Relaxed surfaces of MgAgSb (I-4c2)

Miller indices refer to the conventional cell with roughly a = 9.2 Å, c = 12.7 Å. A slab's termination, or an adsorbate's site, needn't be the most stable one. Unless it was free, the lattice is the bulk crystal's, which may come from another functional.

A (310) slab (32 Ag, 32 Mg and 32 Sb atoms), relaxed in r2SCAN with the first 42 atoms held:
96
Lattice="12.6522 0 0 -6.3261 14.5797 0 0 0 25.7126" pbc="T T F"
Sb 4.848 10.655 10.732
Mg 11.219 3.294 10.821
Sb 7.804 3.426 10.856
Mg 1.433 10.603 10.859
Sb -1.478 11.121 10.888
Mg 7.759 11.086 11.02
Ag 3.163 12.946 11.047
Ag 0 5.832 11.398
Ag 3.163 5.832 11.398
Ag 6.326 5.832 11.398
Ag 9.489 5.832 11.398
Ag -3.163 13.297 11.75
Mg 7.759 0.577 11.776
Sb 11.174 0.543 11.909
Mg 1.433 1.061 11.938
Sb 7.804 8.237 11.941
Mg -1.433 8.37 11.976
Sb 4.848 1.009 12.064
Sb 1.478 8.082 12.407
Mg 4.893 8.209 12.459
Ag 3.163 3.267 12.681
Ag 9.489 2.565 13.032
Mg 4.893 12.203 13.254
Sb 1.478 12.33 13.305
Sb -1.478 4.823 13.648
Mg -1.433 12.042 13.737
Mg 7.759 4.771 13.775
Sb 4.848 5.289 13.804
Sb -4.848 12.174 13.771
Mg 1.433 5.254 13.936
Ag 9.489 7.114 13.963
Ag 0 0 14.314
Ag 3.163 0 14.314
Ag 6.326 0 14.314
Ag 9.489 0 14.314
Ag 3.163 7.465 14.665
Mg 7.759 9.325 14.692
Sb -1.478 9.291 14.825
Sb 1.478 2.405 14.857
Mg 4.893 2.538 14.892
Mg 1.433 9.809 14.854
Sb 4.848 9.757 14.98
Sb 8.073 9.443 7.35
Sb 5.14 2.058 7.601
Sb 1.626 9.282 7.729
Ag 3.225 0.217 7.824
Sb 10.905 2.461 7.816
Mg -1.408 9.392 7.854
Mg 5.061 9.113 8.076
Mg 0.946 1.993 8.213
Mg 8.027 2.058 8.232
Ag 3.261 3.983 8.249
Ag 6.489 11.444 8.505
Ag 3.19 11.434 8.569
Ag 0.144 11.585 8.581
Ag -3.231 11.761 8.652
Sb 4.757 6.354 8.85
Sb 1.691 13.878 8.822
Ag 9.528 4.568 8.902
Mg 1.452 6.575 8.971
Mg 7.734 7.015 9.02
Mg 4.59 14.515 9.047
Sb -1.542 6.797 9.053
Sb -5.09 13.899 9.393
Mg -1.055 14.241 9.519
Ag -3.21 9.105 9.892
Mg 5.007 3.314 10.249
Ag 3.172 8.424 10.169
Sb 1.491 3.685 10.412
Sb 7.817 2.147 15.3
Mg 11.333 2.518 15.464
Ag 3.172 11.987 15.544
Ag -3.21 11.306 15.821
Mg -1.055 6.171 16.193
Sb 7.562 6.513 16.32
Mg 4.59 5.897 16.666
Mg -4.918 13.397 16.693
Sb -1.542 13.614 16.66
Mg 1.452 13.837 16.741
Ag 3.202 1.264 16.811
Sb 1.691 6.533 16.891
Sb 4.757 14.057 16.863
Ag -3.231 8.651 17.06
Ag 0.144 8.826 17.131
Ag 3.19 8.978 17.144
Ag 6.489 8.967 17.207
Ag 9.587 1.849 17.463
Mg 1.701 3.773 17.481
Mg 7.272 3.839 17.5
Mg 5.061 11.298 17.636
Sb 4.579 3.371 17.897
Ag 9.551 5.615 17.888
Mg -1.408 11.02 17.859
Sb 1.626 11.13 17.984
Sb -1.186 3.774 18.112
Sb -4.579 10.969 18.363
